Relaxed surfaces of SbAsZn2 (P212121)

Miller indices refer to the conventional cell with roughly a = 5.9 Å, b = 7.5 Å, c = 7.8 Å. A slab's termination, or an adsorbate's site, needn't be the most stable one. Unless it was free, the lattice is the bulk crystal's, which may come from another functional.

A (001) slab (8 As, 8 Sb and 16 Zn atoms), relaxed in r2SCAN+rVV10:
32
Lattice="5.9224 0 0 0 7.4565 0 0 0 28.0664" pbc="T T F"
Sb 3.689 3.377 7.131
As 5.106 6.886 7.313
Zn 3.232 0.955 7.8
Zn 5.863 4.764 8.081
Sb 0.867 0.6 8.95
As 2.162 4.343 9.066
Zn 5.248 2.64 9.239
Zn 3.512 6.385 9.328
Zn 2.53 2.814 10.999
Zn 0.162 6.69 11.044
As 3.787 0.622 11.249
Sb 5.023 4.292 11.3
As 0.784 3.1 12.912
Sb 2.101 6.897 12.882
Zn 5.585 0.857 13.109
Zn 3.019 4.465 13.058
Zn 2.903 0.737 15.008
Zn 0.337 4.585 14.957
Sb 3.822 3.169 15.184
As 5.138 6.828 15.154
Sb 0.899 0.564 16.767
As 2.136 4.351 16.817
Zn 5.761 2.962 17.023
Zn 3.392 6.543 17.067
Zn 2.411 2.657 18.739
Zn 0.674 6.368 18.828
As 3.761 0.615 19
Sb 5.055 4.328 19.116
Zn 0.059 1.036 19.985
Zn 2.691 4.684 20.267
As 0.816 3.158 20.753
Sb 2.233 7.105 20.935

A (010) slab (8 As, 8 Sb and 16 Zn atoms), relaxed in r2SCAN+rVV10:
32
Lattice="5.9224 0 0 0 7.8071 0 0 0 27.2125" pbc="T T F"
Sb 3.871 0.549 7.029
As 0.956 3.011 7.134
Zn 2.475 4.767 7.901
Zn 5.882 7.022 8.121
Sb 5.102 4.515 8.466
Zn 2.885 2.392 8.694
As 2.322 7.007 8.695
Zn 5.577 1.698 8.861
Zn 0.136 4.858 10.895
Zn 3.395 6.817 10.921
As 5.145 0.913 11.187
Sb 2.17 3.075 11.161
Sb 0.921 7.008 12.213
As 3.839 4.731 12.298
Zn 2.932 1.008 12.58
Zn 5.714 2.91 12.667
Zn 2.752 4.897 14.546
Zn 5.893 6.799 14.632
As 0.878 3.076 14.915
Sb 3.883 0.799 15
As 2.184 6.895 16.025
Sb 5.131 4.732 16.052
Zn 0.434 0.99 16.292
Zn 3.097 2.949 16.318
Zn 2.616 6.109 18.351
As 5.283 0.8 18.517
Zn 5.846 5.415 18.519
Sb 2.141 3.292 18.747
Zn 2.921 0.785 19.092
Zn 5.436 3.04 19.311
As 3.917 4.796 20.078
Sb 0.91 7.258 20.183

A (111) slab (12 As, 12 Sb and 24 Zn atoms), relaxed in r2SCAN+rVV10 with the first 19 atoms held:
48
Lattice="9.5223 0 0 3.6835 9.0807 0 0 0 26.1453" pbc="T T F"
Zn 8.22 4.286 11.031
Zn 9.236 1.857 11.127
Zn 3.106 4.197 11.253
As 2.165 1.753 11.659
Zn 6.73 8.447 11.74
Zn 11.138 8.295 11.925
Sb 9.736 6.008 12.276
Sb 4.097 7.715 12.479
Sb 5.939 1.132 12.842
As 7.894 2.832 13.194
As 3.988 5.266 13.387
As 7.781 7.131 13.6
Zn 6.439 4.849 13.733
Zn 11.05 4.678 14.093
Sb 2.056 2.126 14.244
Zn 4.625 8.803 14.792
Zn 4.537 1.917 15.018
Zn 9.236 8.569 15.114
Zn 8.945 1.828 15.24
As 5.843 4.228 7.557
Sb 3.841 8.351 7.989
Sb 4.028 0.879 8.13
Zn 3.886 5.596 8.066
Zn 7.712 5.537 8.29
Zn 1.53 1.435 8.447
Zn 6.318 1.995 8.577
Sb 9.603 3.618 8.744
As 11.461 5.299 9.411
As 7.738 7.704 9.463
As 7.853 0.354 9.607
Zn 10.132 7.311 9.828
Zn 5.175 7.193 10.008
Sb 5.685 4.495 10.282
Zn 4.52 1.927 10.654
Zn 3.028 5.994 15.749
As 11.699 8.475 15.838
Zn 7.44 5.843 15.855
Sb 6.005 3.649 16.387
Sb 9.893 5.319 16.465
Sb 6.019 7.795 16.726
As 4.227 0.427 17.203
Zn 2.803 2.542 17.392
As 9.907 2.876 17.383
As 3.95 4.692 17.669
Zn 7.661 2.132 17.772
Zn 9.508 7.621 17.792
Zn 4.132 7.071 18.284
Sb 11.663 8.731 18.571

A (100) slab (8 As, 8 Sb and 16 Zn atoms), relaxed in r2SCAN+rVV10:
32
Lattice="7.4565 0 0 0 7.8071 0 0 0 24.8948" pbc="T T F"
Sb 4.253 3.161 6.747
As 6.79 6.781 7.019
Zn 2.994 1.378 8.115
Zn 0.969 5.406 8.112
Zn 6.299 2.752 8.274
Sb 0.496 0.71 8.647
Zn 4.903 6.587 8.571
As 3.204 4.664 8.694
As 4.361 0.795 10.175
Sb 6.887 4.563 10.152
Zn 2.848 2.889 10.645
Zn 0.723 6.818 10.796
Zn 4.46 4.925 11.03
Zn 6.618 1.036 11.228
As 0.635 2.981 11.839
Sb 3.122 7.006 11.848
Sb 4.334 3.103 13.047
As 6.821 6.884 13.056
Zn 0.838 4.94 13.666
Zn 2.997 1.022 13.865
Zn 6.733 2.915 14.099
Zn 4.609 6.792 14.249
Sb 0.57 0.66 14.743
As 3.096 4.698 14.719
As 4.252 0.76 16.201
Sb 6.96 4.613 16.247
Zn 2.553 2.684 16.323
Zn 1.157 6.656 16.621
Zn 6.487 1.502 16.783
Zn 4.463 5.281 16.779
As 0.666 2.877 17.875
Sb 3.204 7.065 18.147
